Relaxed point defects in Ca2Ta2O7 (Fd-3m)

Each is one defect in a periodic cell, named by the atoms that it adds and removes. Nearby atoms may have rearranged, and its site needn't be the most stable one. Unless it was free, the lattice is the bulk crystal's, which may come from another functional.

One interstitial Cu atom (Ca16CuO56Ta16, charge +1), relaxed in r2SCAN:
89
Lattice="0 10.4317 0 -10.4317 0 0 0 0 10.4317" pbc="T T T"
Ca -7.824 2.608 0.003
Ta -2.616 2.632 0.008
Ta -7.799 7.815 0.008
O -1.314 3.938 0.707
O -6.493 9.117 0.708
O -9.129 1.301 1.296
O -5.947 1.282 1.306
O -1.89 1.311 1.303
O -3.922 3.246 1.317
O -9.148 4.483 1.305
O -7.183 6.506 1.314
O -3.942 6.489 1.333
O -0.684 6.526 1.297
O -9.118 8.54 1.305
O -3.904 9.745 1.297
O -6.537 3.893 1.946
O -1.307 9.123 1.891
Cu -5.024 5.405 2.425
Ca -7.86 0.013 2.627
Ta -2.579 0.017 2.6
Ta -5.229 2.536 2.622
Ca -10.416 2.569 2.628
Ta -7.895 5.201 2.621
Ca -2.32 5.255 2.562
Ta -10.413 7.851 2.6
Ca -5.173 8.109 2.567
O -3.913 1.281 3.339
O -9.149 6.516 3.338
O -1.299 0.705 3.913
O -6.536 1.873 3.929
O -8.557 3.893 3.927
O -4.556 3.895 3.929
O -1.273 3.895 3.926
O -6.536 5.874 3.928
O -1.315 7.114 3.884
O -9.725 9.129 3.914
O -3.315 9.116 3.884
O -6.534 9.158 3.927
O -9.138 1.292 4.516
O -3.925 6.508 4.576
Ta -7.839 2.592 5.23
Ca -2.612 2.607 5.216
Ca -7.824 7.82 5.216
Ta -2.616 7.815 5.191
Ta -0.01 10.42 5.233
Ca -5.235 0.014 5.252
Ca -10.418 5.196 5.251
Ta -5.23 5.202 5.289
O -6.538 3.895 5.95
O -1.31 9.12 5.921
O -7.125 1.293 6.531
O -3.906 1.301 6.521
O -0.717 1.296 6.525
O -9.139 3.306 6.529
O -3.915 4.483 6.542
O -9.131 6.527 6.52
O -5.949 6.517 6.541
O -1.891 6.518 6.51
O -3.912 8.541 6.511
O -9.135 9.713 6.527
O -1.302 3.909 7.117
O -6.522 9.131 7.117
Ca -2.6 0.004 7.819
Ca -5.235 2.57 7.809
Ta -0.01 2.589 7.833
Ca -7.862 5.196 7.808
Ta -2.579 5.223 7.807
Ca -10.429 7.832 7.82
Ta -5.208 7.853 7.805
Ta -7.842 10.422 7.833
O -9.135 1.297 8.54
O -3.906 6.526 8.509
O -6.522 0.705 9.124
O -1.311 1.902 9.133
O -9.726 3.91 9.123
O -6.535 3.897 9.095
O -3.316 3.939 9.139
O -1.307 5.932 9.131
O -6.493 7.116 9.138
O -8.529 9.121 9.134
O -4.499 9.123 9.132
O -1.315 9.118 9.137
O -3.912 1.312 9.714
O -9.119 6.519 9.714
Ca -5.177 5.259 10.148
Ca -10.428 0.003 10.422
Ta -5.208 0.018 10.404
Ta -10.413 5.223 10.403
Ca -2.594 7.838 10.418

One interstitial Cu atom (Ca16CuO56Ta16, charge +3, atomic moments summing to 1.8 μB), loosely relaxed in r2SCAN:
89
Lattice="0 10.4317 0 -10.4317 0 0 0 0 10.4317" pbc="T T T"
Ta -2.614 2.625 0.006
Ta -7.806 7.818 0.006
O -1.31 3.934 0.714
O -6.497 9.119 0.715
O -9.136 1.294 1.294
O -5.963 1.296 1.296
O -1.891 1.307 1.303
O -3.92 3.264 1.316
O -9.133 4.466 1.294
O -7.166 6.506 1.311
O -0.692 6.517 1.305
O -9.122 8.539 1.305
O -3.913 9.737 1.305
O -4.011 6.419 1.402
O -6.471 3.958 1.933
O -1.315 9.115 1.882
Cu -5.062 5.367 2.456
Ca -7.873 0.012 2.622
Ta -2.574 0.012 2.602
Ta -5.22 2.497 2.616
Ca -10.416 2.555 2.623
Ta -7.933 5.21 2.614
Ca -2.282 5.226 2.59
Ta -10.418 7.856 2.603
Ca -5.201 8.147 2.595
O -3.902 1.294 3.356
O -9.135 6.527 3.355
O -1.297 0.708 3.911
O -6.53 1.888 3.924
O -8.543 3.899 3.921
O -1.246 3.885 3.936
O -4.54 3.958 3.866
O -6.472 5.889 3.863
O -1.311 7.107 3.889
O -9.722 9.132 3.913
O -3.322 9.119 3.888
O -6.544 9.185 3.937
O -9.136 1.294 4.507
O -3.924 6.51 4.556
Ta -7.845 2.587 5.236
Ca -2.572 2.584 5.239
Ta -2.614 7.816 5.197
Ca -7.85 7.864 5.24
Ta -0.01 10.421 5.234
Ca -5.231 0.014 5.267
Ca -10.419 5.201 5.265
Ta -5.223 5.21 5.326
O -6.532 3.901 5.934
O -1.309 9.123 5.925
O -7.117 1.296 6.529
O -3.902 1.294 6.53
O -0.721 1.301 6.521
O -9.137 3.316 6.527
O -3.905 4.467 6.527
O -9.14 6.53 6.528
O -5.965 6.529 6.526
O -1.893 6.518 6.515
O -3.913 8.54 6.514
O -9.13 9.71 6.522
O -1.299 3.911 7.114
O -6.521 9.134 7.114
Ca -2.59 -0.001 7.824
Ca -5.23 2.556 7.809
Ta -0.011 2.589 7.833
Ca -7.876 5.201 7.807
Ta -2.576 5.22 7.811
Ca -0.001 7.84 7.824
Ta -5.211 7.858 7.81
Ta -7.843 10.422 7.835
O -9.13 1.302 8.544
O -3.915 6.518 8.514
O -6.52 0.708 9.122
O -1.309 1.898 9.131
O -9.722 3.912 9.12
O -6.545 3.888 9.068
O -3.324 3.934 9.135
O -1.316 5.94 9.139
O -6.498 7.109 9.134
O -8.534 9.123 9.133
O -4.491 9.116 9.139
O -1.315 9.116 9.138
O -3.913 1.308 9.717
O -9.124 6.519 9.715
Ca -5.204 5.233 10.107
Ta -5.211 0.012 10.4
Ca -7.847 2.585 10.394
Ta -10.418 5.22 10.399
Ca -2.587 7.844 10.411
Ca 0.001 10.431 10.414

One interstitial Cu atom (Ca16CuO56Ta16, charge +2, atomic moments summing to 0.9 μB), loosely relaxed in r2SCAN:
89
Lattice="0 10.4317 0 -10.4317 0 0 0 0 10.4317" pbc="T T T"
Ta -2.625 2.645 0.011
Ta -7.785 7.804 0.013
O -1.32 3.944 0.71
O -6.486 9.11 0.711
O -9.138 1.293 1.295
O -5.958 1.273 1.297
O -1.9 1.324 1.309
O -3.945 3.294 1.297
O -9.158 4.477 1.298
O -7.133 6.488 1.302
O -0.702 6.529 1.298
O -9.108 8.53 1.31
O -3.904 9.733 1.302
O -4.014 6.422 1.395
O -6.541 3.892 1.908
O -1.304 9.129 1.897
Cu -4.997 5.411 2.543
Ca -7.879 0.014 2.622
Ta -2.579 0.024 2.601
Ta -5.258 2.509 2.588
Ca -10.414 2.552 2.623
Ta -7.919 5.178 2.595
Ca -2.263 5.223 2.609
Ta -10.41 7.853 2.599
Ca -5.209 8.158 2.613
O -3.909 1.316 3.334
O -9.124 6.52 3.331
O -4.551 4.004 3.815
O -6.449 5.885 3.836
O -1.298 0.706 3.913
O -6.524 1.896 3.93
O -8.535 3.904 3.929
O -1.25 3.878 3.943
O -1.305 7.111 3.89
O -9.725 9.132 3.913
O -3.321 9.13 3.892
O -6.554 9.182 3.944
O -9.135 1.294 4.516
O -3.922 6.516 4.559
Ta -7.849 2.581 5.242
Ca -2.581 2.579 5.236
Ca -7.849 7.845 5.233
Ta -2.614 7.818 5.184
Ta -0.012 10.418 5.238
Ca -5.228 0.019 5.267
Ca -10.409 5.201 5.267
Ta -5.23 5.213 5.332
O -6.527 3.901 5.923
O -1.31 9.12 5.921
O -7.122 1.295 6.534
O -3.899 1.299 6.522
O -0.713 1.298 6.526
O -9.134 3.307 6.534
O -3.903 4.466 6.511
O -9.133 6.532 6.523
O -5.968 6.529 6.519
O -1.896 6.516 6.508
O -3.914 8.534 6.511
O -9.132 9.716 6.527
O -1.298 3.913 7.12
O -6.515 9.132 7.122
Ca -2.588 0.009 7.816
Ca -5.23 2.553 7.815
Ta -0.015 2.585 7.841
Ca -7.878 5.201 7.815
Ta -2.577 5.223 7.805
Ca -10.424 7.843 7.82
Ta -5.206 7.855 7.809
Ta -7.845 10.414 7.842
O -9.136 1.294 8.541
O -3.921 6.509 8.51
O -6.513 0.694 9.122
O -1.317 1.911 9.139
O -9.735 3.916 9.123
O -6.561 3.871 9.071
O -3.325 3.935 9.127
O -1.318 5.943 9.13
O -6.493 7.107 9.131
O -8.518 9.113 9.14
O -4.483 9.111 9.134
O -1.318 9.115 9.14
O -3.916 1.311 9.725
O -9.118 6.514 9.724
Ca -5.225 5.204 10.142
Ca -10.428 0.001 10.416
Ta -5.2 0.003 10.394
Ca -7.841 2.591 10.422
Ta -10.427 5.231 10.394
Ca -2.579 7.85 10.409

One interstitial Cl atom (Ca16ClO56Ta16, charge -1), loosely relaxed in r2SCAN:
89
Lattice="0 10.4317 0 -10.4317 0 0 0 0 10.4317" pbc="T T T"
Ca -10.411 0.018 0.006
Ta -2.61 2.634 0.009
Ta -7.798 7.821 0.008
O -1.33 3.976 0.694
O -6.455 9.099 0.696
O -3.69 6.738 1.114
O -0.677 6.59 1.235
O -3.84 9.752 1.236
O -9.138 1.293 1.309
O -1.851 1.333 1.301
O -3.908 3.142 1.345
O -7.296 6.52 1.342
O -9.097 8.58 1.302
O -5.867 1.228 1.368
O -9.202 4.561 1.366
O -1.257 9.174 1.893
O -6.995 3.434 1.996
Cl -5.21 5.228 2.353
Ca -2.414 5.363 2.472
Ca -5.063 8.019 2.475
Ca -7.794 0.031 2.617
Ta -2.593 0.047 2.588
Ca -10.4 2.636 2.619
Ta -10.384 7.837 2.587
Ta -5.282 2.667 2.665
Ta -7.765 5.148 2.665
O -3.964 1.243 3.277
O -9.189 6.464 3.276
O -1.336 7.121 3.841
O -3.309 9.095 3.842
O -1.322 0.722 3.937
O -1.342 3.946 3.871
O -9.708 9.106 3.938
O -6.485 9.09 3.871
O -6.545 1.805 3.99
O -8.626 3.884 3.989
O -4.574 3.58 4.285
O -6.855 5.855 4.288
O -9.15 1.278 4.534
O -3.956 6.477 4.57
Ca -5.229 0.026 5.179
Ta -7.839 2.591 5.233
Ca -2.618 2.604 5.205
Ca -10.404 5.202 5.177
Ca -7.828 7.814 5.204
Ta -2.628 7.802 5.162
Ta -0.016 10.414 5.224
Ta -5.264 5.17 5.267
O -1.326 9.104 5.885
O -6.569 3.861 6.041
O -3.929 1.307 6.516
O -0.719 1.274 6.543
O -9.126 6.504 6.515
O -1.879 6.507 6.46
O -3.923 8.552 6.461
O -9.156 9.711 6.543
O -7.145 1.28 6.557
O -9.151 3.285 6.556
O -3.964 4.552 6.626
O -5.877 6.467 6.627
O -1.317 3.889 7.105
O -6.541 9.114 7.106
Ca -2.603 0.038 7.788
Ca -5.236 2.615 7.816
Ta -0.013 2.588 7.835
Ca -7.819 5.195 7.814
Ta -2.557 5.247 7.802
Ca -10.394 7.828 7.79
Ta -5.183 7.876 7.803
Ta -7.843 10.418 7.837
O -9.15 1.281 8.55
O -3.822 6.609 8.491
O -1.206 9.226 9.015
O -1.32 1.906 9.135
O -9.716 3.884 9.149
O -1.239 5.957 9.077
O -8.526 9.112 9.135
O -4.472 9.192 9.078
O -6.547 0.714 9.151
O -6.482 3.952 9.175
O -3.287 3.99 9.171
O -6.44 7.144 9.173
O -3.923 1.353 9.687
O -9.079 6.508 9.684
Ca -5.041 5.389 10.143
Ca -2.466 7.965 10.321
Ta -5.2 0.049 10.429
Ca -7.841 2.591 10.419
Ta -10.382 5.232 10.428

One interstitial Cl atom (Ca16ClO56Ta16, charge +1), loosely relaxed in r2SCAN:
89
Lattice="0 10.4317 0 -10.4317 0 0 0 0 10.4317" pbc="T T T"
Ta -2.639 2.65 0.018
Ta -0.026 5.267 0.005
Ta -7.795 7.794 0.007
Cl -8.6 0.552 0.55
O -1.302 3.927 0.734
O -6.425 9.046 0.685
O -5.869 1.289 1.293
O -1.891 1.344 1.342
O -3.929 3.326 1.309
O -9.128 4.581 1.289
O -7.092 6.489 1.298
O -3.933 6.514 1.311
O -0.746 6.543 1.304
O -9.088 8.377 1.349
O -3.852 9.731 1.277
O -8.84 1.723 1.719
O -6.543 3.912 1.89
O -1.273 9.175 1.897
Ta -5.264 2.603 2.604
Ta -7.849 5.24 2.638
Ca -2.652 5.262 2.64
Ca -5.229 7.817 2.584
Ta -0.004 7.844 2.618
Ta -2.637 0.015 2.652
Ca -0.207 2.699 2.704
Ca -7.793 10.419 2.984
O -3.925 1.31 3.322
O -9.151 6.507 3.356
O -1.297 0.729 3.922
O -6.541 1.89 3.915
O -8.556 3.898 3.899
O -4.531 3.905 3.908
O -6.529 5.928 3.917
O -1.318 7.117 3.912
O -3.317 9.128 3.913
O -9.724 9.155 3.913
O -1.377 3.969 3.968
O -6.47 9.075 3.981
O -3.915 6.509 4.498
O -9.13 1.29 4.581
Ta -7.848 2.634 5.243
Ta -5.218 5.205 5.206
Ca -0.014 5.235 5.235
Ta -2.616 7.801 5.209
Ca -5.193 10.415 5.246
Ta -0.024 0.002 5.27
Ca -2.654 2.642 5.262
Ca -7.8 7.777 5.257
O -6.531 3.92 5.926
O -1.328 9.123 5.922
O -7.094 1.3 6.493
O -3.935 1.313 6.514
O -0.748 1.305 6.539
O -9.151 3.358 6.509
O -3.916 4.497 6.51
O -9.141 6.518 6.517
O -5.934 6.507 6.505
O -1.902 6.519 6.518
O -3.925 8.532 6.501
O -9.142 9.688 6.539
O -1.319 3.912 7.11
O -6.532 9.096 7.082
Ca -2.693 10.369 7.724
Ta -7.796 0.003 7.8
Ca -5.228 2.583 7.823
Ta -0.007 2.619 7.842
Ta -2.616 5.21 7.804
Ca -7.8 5.258 7.773
Ta -5.228 7.815 7.811
Ca -0.002 7.8 7.802
O -9.094 1.345 8.37
O -3.925 6.504 8.528
O -6.425 0.68 9.046
O -1.437 9.026 9.023
O -3.315 3.917 9.129
O -6.472 3.985 9.075
O -1.326 5.923 9.121
O -6.53 7.091 9.095
O -4.497 9.104 9.101
O -1.278 1.901 9.173
O -9.726 3.91 9.157
O -8.484 9.194 9.195
O -3.862 1.287 9.733
O -9.142 6.539 9.693
Ca -7.792 2.987 10.421
Ca -5.19 5.245 10.416
Ca -2.69 7.729 10.37
Ta -5.192 10.414 10.418
Ca -0.576 10.371 10.368

One interstitial Cl atom (Ca16ClO56Ta16, atomic moments summing to 0.8 μB), loosely relaxed in r2SCAN:
89
Lattice="0 10.4317 0 -10.4317 0 0 0 0 10.4317" pbc="T T T"
Ca -5.208 5.246 0
Ta -0.017 5.227 0.012
Ca -7.776 2.937 0.136
Cl -8.802 0.588 0.561
O -1.298 3.878 0.72
O -6.5 9.069 0.66
O -9.184 8.326 1.22
O -5.876 1.318 1.314
O -1.945 1.307 1.308
O -3.918 3.329 1.316
O -9.111 4.661 1.315
O -7.088 6.524 1.305
O -3.937 6.515 1.322
O -0.777 6.497 1.301
O -3.93 9.727 1.304
O -6.478 3.99 1.928
O -1.347 9.128 1.859
O -8.577 2.167 2.166
Ta -5.244 2.626 2.626
Ca -0.27 2.615 2.627
Ca -5.265 7.838 2.564
Ta -0.014 7.846 2.579
Ta -2.668 10.421 2.643
Ta -7.83 5.273 2.662
Ca -2.638 5.267 2.651
Ca -7.782 0.128 2.913
O -3.917 1.319 3.326
O -9.125 6.575 3.35
O -9.755 9.214 3.809
O -1.297 0.713 3.876
O -4.502 3.923 3.924
O -6.496 5.983 3.931
O -1.308 7.115 3.898
O -6.487 9.129 3.943
O -3.324 9.124 3.927
O -6.482 1.927 3.983
O -8.493 4.014 4.014
O -1.35 3.953 3.953
O -3.891 6.507 4.512
O -9.118 1.319 4.653
Ca -5.216 0 5.247
Ta -0.014 0.009 5.234
Ca -10.41 5.215 5.218
Ta -5.212 5.218 5.221
Ca -7.787 7.805 5.228
Ta -2.594 7.794 5.215
Ta -7.83 2.649 5.278
Ca -2.638 2.653 5.271
O -1.302 9.117 5.907
O -6.499 3.932 5.975
O -9.101 9.65 6.432
O -7.086 1.305 6.522
O -3.939 1.321 6.514
O -0.782 1.303 6.494
O -3.891 4.511 6.508
O -9.1 6.497 6.495
O -5.907 6.517 6.519
O -1.868 6.503 6.505
O -3.885 8.523 6.519
O -9.125 3.353 6.573
O -6.48 9.108 7.044
O -1.311 3.896 7.107
Ca -2.679 10.365 7.695
Ca -5.261 2.56 7.843
Ta -0.017 2.583 7.844
Ca -7.782 5.232 7.795
Ta -2.594 5.211 7.802
Ca -10.382 7.781 7.786
Ta -5.211 7.827 7.823
Ta -7.819 10.384 7.786
O -9.186 1.217 8.298
O -3.886 6.518 8.519
O -8.477 8.983 8.982
O -1.455 8.97 8.969
O -6.491 0.654 9.06
O -1.342 1.86 9.132
O -6.483 3.949 9.124
O -3.32 3.925 9.126
O -1.301 5.906 9.117
O -6.48 7.058 9.11
O -4.511 9.117 9.122
O -9.753 3.81 9.213
O -3.932 1.305 9.73
O -9.106 6.44 9.656
Ca -0.649 10.333 10.343
Ta -2.666 2.633 10.427
Ca -2.683 7.699 10.364
Ta -7.821 7.775 10.391
Ta -5.254 10.421 10.429

One interstitial Be atom (BeCa16O56Ta16, charge +2), loosely relaxed in r2SCAN:
89
Lattice="0 10.4317 0 -10.4317 0 0 0 0 10.4317" pbc="T T T"
O -1.302 3.901 0.717
O -6.53 9.129 0.717
O -9.131 1.3 1.286
O -5.963 1.321 1.292
O -1.891 1.269 1.298
O -3.901 3.203 1.287
O -9.109 4.468 1.293
O -7.228 6.53 1.286
O -0.723 6.493 1.343
O -9.161 8.54 1.298
O -3.939 9.708 1.343
O -4.339 6.092 1.734
O -6.342 4.088 1.931
O -1.343 9.088 1.904
Ca -7.87 0.008 2.614
Ta -2.586 0 2.616
Ta -5.199 2.513 2.596
Ca -10.422 2.561 2.614
Ta -7.917 5.233 2.597
Be -5.226 5.206 2.624
Ta -10.43 7.845 2.616
Ca -2.412 5.191 2.656
Ca -5.24 8.018 2.657
O -3.886 1.33 3.36
O -9.101 6.545 3.36
O -4.527 4.098 3.732
O -6.333 5.904 3.732
O -1.291 0.698 3.908
O -6.505 1.934 3.912
O -8.497 3.926 3.912
O -1.293 7.117 3.934
O -9.733 9.14 3.908
O -3.314 9.138 3.934
O -1.245 3.881 3.952
O -6.549 9.187 3.952
O -9.119 1.312 4.505
O -3.89 6.541 4.621
Ta 0.001 -0.001 5.23
Ta -7.835 2.596 5.232
Ta -2.597 7.833 5.238
Ca -5.214 0.015 5.27
Ca -2.529 2.575 5.263
Ca -10.416 5.217 5.27
Ta -5.199 5.232 5.314
Ca -7.856 7.902 5.261
O -6.506 3.925 5.9
O -1.285 9.146 5.959
O -7.102 1.313 6.523
O -3.884 1.303 6.531
O -0.7 1.326 6.507
O -9.118 3.329 6.524
O -3.883 4.473 6.495
O -9.128 6.548 6.531
O -5.958 6.548 6.495
O -9.105 9.73 6.507
O -1.889 6.536 6.566
O -3.895 8.542 6.566
O -1.292 3.924 7.135
O -6.506 9.139 7.135
Ta -7.825 0.001 7.833
Ca -2.59 0.004 7.826
Ta -10.429 2.605 7.833
Ca -5.219 2.559 7.821
Ca -7.872 5.212 7.821
Ta -2.589 5.216 7.832
Ca -10.427 7.841 7.826
Ta -5.215 7.841 7.832
O -9.106 1.324 8.535
O -3.945 6.485 8.552
O -6.507 0.694 9.128
O -1.287 1.874 9.118
O -9.737 3.924 9.129
O -6.555 3.877 9.078
O -3.318 3.895 9.123
O -6.535 7.113 9.123
O -8.557 9.144 9.119
O -1.349 5.927 9.179
O -4.504 9.081 9.179
O -1.344 9.087 9.176
O -3.898 1.264 9.723
O -9.167 6.533 9.723
Ca -5.248 5.183 10.238
Ca -10.427 0.004 10.422
Ca -7.858 2.572 10.371
Ta -2.598 2.594 10.427
Ta -0.005 5.218 10.424
Ta -7.837 7.832 10.427
Ca -2.577 7.853 10.416
Ta -5.213 10.425 10.424

One interstitial Be atom (BeCa16O56Ta16), loosely relaxed in r2SCAN:
89
Lattice="0 10.4317 0 -10.4317 0 0 0 0 10.4317" pbc="T T T"
Ta -0.066 5.153 0.022
O -6.54 9.103 0.753
O -1.331 3.886 0.902
O -3.974 6.608 1.25
O -9.041 1.243 1.251
O -5.887 1.334 1.28
O -9.102 4.46 1.286
O -7.112 6.517 1.296
O -0.754 6.548 1.285
O -9.128 8.536 1.296
O -3.878 9.762 1.277
O -1.858 1.564 1.54
O -3.661 3.353 1.53
O -6.469 3.929 1.868
O -1.282 9.183 1.868
Be -2.112 3.099 2.173
Ta -2.618 0.015 2.587
Ta -5.201 2.597 2.587
Ta -7.82 5.203 2.578
Ta -0.011 7.83 2.578
Ca -5.29 7.863 2.577
Ca -7.781 10.361 2.575
Ca -10.1 2.51 2.657
Ca -2.703 5.549 2.652
O -9.164 6.484 3.272
O -3.918 1.299 3.374
O -1.569 3.65 3.516
O -1.297 0.65 3.949
O -6.498 1.92 3.915
O -8.551 3.891 3.898
O -4.568 3.918 3.945
O -6.557 5.923 3.91
O -1.326 7.098 3.896
O -9.724 9.091 3.913
O -6.526 9.122 3.942
O -3.293 9.151 3.916
O -9.089 1.273 4.486
O -3.944 6.558 4.483
Ta -7.789 2.599 5.218
Ta -5.229 5.22 5.206
Ca -0.005 5.212 5.175
Ca -7.835 7.813 5.213
Ta -2.616 7.86 5.218
Ta -10.431 10.419 5.207
Ca -5.217 10.428 5.22
Ca -2.659 2.554 5.25
O -6.557 3.937 5.951
O -1.278 9.09 5.957
O -7.101 1.301 6.511
O -0.719 1.28 6.504
O -9.133 3.316 6.49
O -3.937 4.494 6.5
O -9.188 6.462 6.456
O -5.956 6.533 6.516
O -1.901 6.512 6.486
O -3.917 8.546 6.51
O -9.115 9.692 6.517
O -3.926 1.291 6.554
O -1.325 3.89 7.022
O -6.512 9.137 7.101
Ta -10.419 2.607 7.782
Ca -5.259 2.617 7.801
Ca -7.844 5.218 7.804
Ta -2.611 5.227 7.781
Ta -5.228 7.82 7.808
Ca 0.001 7.808 7.805
Ta -7.827 10.421 7.81
Ca -2.601 10.39 7.8
O -9.121 1.303 8.488
O -3.913 6.529 8.488
O -6.549 0.727 9.123
O -1.259 1.836 9.136
O -9.789 3.877 9.134
O -6.531 3.937 9.106
O -3.381 3.956 9.134
O -1.34 5.856 9.133
O -6.533 7.109 9.115
O -8.539 9.115 9.116
O -4.491 9.1 9.122
O -1.281 9.119 9.107
O -9.149 6.496 9.74
O -3.921 1.291 9.799
Ta -2.609 2.607 10.239
Ca -7.792 2.601 10.386
Ca -5.257 5.291 10.379
Ta -7.858 7.79 10.415
Ca -2.615 7.856 10.386
Ca -10.353 10.388 10.379
Ta -5.248 10.4 10.4

One interstitial Be atom (BeCa16O56Ta16, charge +1, atomic moments summing to 0.8 μB), loosely relaxed in r2SCAN:
89
Lattice="0 10.4317 0 -10.4317 0 0 0 0 10.4317" pbc="T T T"
Ta -0.057 5.162 0.029
O -1.343 3.871 0.819
O -6.541 9.104 0.755
O -9.043 1.244 1.26
O -5.885 1.331 1.286
O -9.12 4.465 1.302
O -7.121 6.512 1.296
O -0.75 6.529 1.302
O -3.973 6.605 1.26
O -9.134 8.527 1.296
O -3.883 9.764 1.285
O -1.89 1.538 1.493
O -3.683 3.32 1.486
O -6.475 3.927 1.877
O -1.287 9.174 1.877
Be -2.125 3.086 2.129
Ta -2.614 0.013 2.593
Ta -5.201 2.602 2.594
Ta -7.817 5.209 2.586
Ta -0.005 7.832 2.587
Ca -5.287 7.859 2.589
Ca -7.785 10.364 2.586
Ca -10.095 2.516 2.665
Ca -2.698 5.553 2.663
O -9.157 6.491 3.284
O -3.919 1.297 3.368
O -1.583 3.635 3.46
O -1.294 0.657 3.938
O -6.503 1.916 3.913
O -8.543 3.896 3.905
O -4.561 3.922 3.935
O -6.548 5.925 3.911
O -1.32 7.106 3.904
O -9.722 9.1 3.914
O -6.525 9.123 3.946
O -3.298 9.146 3.915
O -9.097 1.286 4.503
O -3.93 6.551 4.501
Ta -7.781 2.6 5.219
Ca -2.657 2.557 5.238
Ca -10.411 5.237 5.184
Ta -5.225 5.225 5.209
Ca -7.828 7.82 5.225
Ta -2.615 7.867 5.221
Ta -10.425 10.423 5.209
Ca -5.215 10.43 5.219
O -6.54 3.927 5.944
O -1.287 9.108 5.948
O -7.109 1.307 6.522
O -3.921 1.297 6.541
O -0.71 1.293 6.502
O -9.133 3.33 6.492
O -3.925 4.504 6.499
O -9.18 6.471 6.47
O -5.951 6.53 6.52
O -1.887 6.514 6.491
O -3.91 8.539 6.522
O -9.118 9.698 6.521
O -1.324 3.892 7.051
O -6.513 9.135 7.11
Ta -10.407 2.615 7.777
Ca -5.262 2.616 7.79
Ca -7.833 5.22 7.811
Ta -2.604 5.239 7.778
Ca -10.43 7.819 7.813
Ta -5.229 7.819 7.813
Ta -7.829 10.419 7.815
Ca -2.601 10.387 7.789
O -9.123 1.307 8.496
O -3.91 6.525 8.496
O -6.547 0.714 9.131
O -1.274 1.842 9.114
O -9.784 3.889 9.132
O -6.526 3.933 9.109
O -3.374 3.942 9.114
O -1.327 5.861 9.133
O -6.531 7.109 9.123
O -8.539 9.116 9.123
O -4.504 9.103 9.132
O -1.286 9.124 9.11
O -3.934 1.276 9.756
O -9.153 6.492 9.757
Ta -2.638 2.577 10.207
Ca -7.787 2.596 10.392
Ca -5.251 5.284 10.387
Ta -7.859 7.79 10.415
Ca -2.619 7.86 10.392
Ca -10.362 10.395 10.388
Ta -5.263 10.385 10.418

One interstitial Na atom (Ca16NaO56Ta16, charge +1), loosely relaxed in r2SCAN:
89
Lattice="0 10.4317 0 -10.4317 0 0 0 0 10.4317" pbc="T T T"
Ca -0.067 0.028 0.007
Ca -5.197 5.162 0.008
Ta -0.067 5.158 0.068
O -1.367 3.85 0.726
O -6.57 9.102 0.661
O -2.012 1.222 1.202
O -3.992 3.218 1.211
O -9.14 1.313 1.297
O -5.995 1.267 1.25
O -7.124 6.525 1.279
O -3.914 6.518 1.301
O -9.145 8.535 1.275
O -3.974 9.665 1.257
O -9.161 4.516 1.365
O -0.715 6.491 1.367
O -6.557 3.909 1.866
O -1.33 9.088 1.864
Ta -5.318 2.56 2.541
Ta -2.673 10.33 2.536
Ta -7.801 5.262 2.607
Ca -5.273 7.823 2.554
Ta -10.399 7.852 2.611
Ca -7.838 10.389 2.555
Ca -10.124 2.712 2.703
Na -2.429 2.774 2.736
Ca -2.52 5.528 2.706
O -3.979 1.248 3.206
O -9.096 6.563 3.334
O -1.356 0.753 3.83
O -4.477 3.873 3.838
O -6.553 1.882 3.891
O -8.48 3.955 3.94
O -6.462 5.924 3.874
O -1.274 7.176 3.943
O -6.525 9.135 3.883
O -3.348 9.107 3.896
O -9.741 9.198 3.868
O -1.246 3.982 3.961
O -9.15 1.376 4.496
O -3.852 6.509 4.5
Ca -5.2 0.031 5.143
Ta -0.06 0.085 5.142
Ta -5.147 5.172 5.149
Ta -7.796 2.624 5.246
Ca -7.805 7.85 5.216
Ca -10.379 5.273 5.259
Ta -2.605 7.864 5.251
Ca -2.515 2.716 5.499
O -6.453 3.886 5.899
O -1.341 9.209 5.897
O -7.118 1.293 6.506
O -3.911 1.316 6.499
O -0.705 1.389 6.469
O -3.842 4.522 6.474
O -5.886 6.484 6.469
O -9.095 6.565 6.548
O -3.932 8.54 6.514
O -9.175 9.775 6.463
O -9.085 3.349 6.551
O -1.879 6.576 6.556
O -6.569 9.089 7.08
O -1.267 3.962 7.154
Ta -10.395 2.625 7.835
Ca -5.269 2.571 7.801
Ca -7.813 5.231 7.841
Ta -2.602 5.264 7.838
Ca -10.431 7.849 7.835
Ta -5.266 7.784 7.777
Ta -7.877 10.392 7.768
Ca -2.666 10.385 7.808
O -9.139 1.294 8.522
O -3.935 6.518 8.526
O -6.566 0.682 9.086
O -1.325 1.879 9.069
O -6.524 3.898 9.117
O -3.348 3.9 9.071
O -6.572 7.09 9.076
O -8.571 9.088 9.071
O -4.549 9.095 9.091
O -1.332 9.132 9.118
O -9.741 3.888 9.182
O -1.342 5.917 9.187
O -3.968 1.259 9.635
O -9.18 6.48 9.756
Ta -2.676 2.547 10.305
Ca -7.836 2.567 10.371
Ta -7.881 7.785 10.377
Ca -2.656 7.817 10.376
Ta -5.288 10.379 10.367
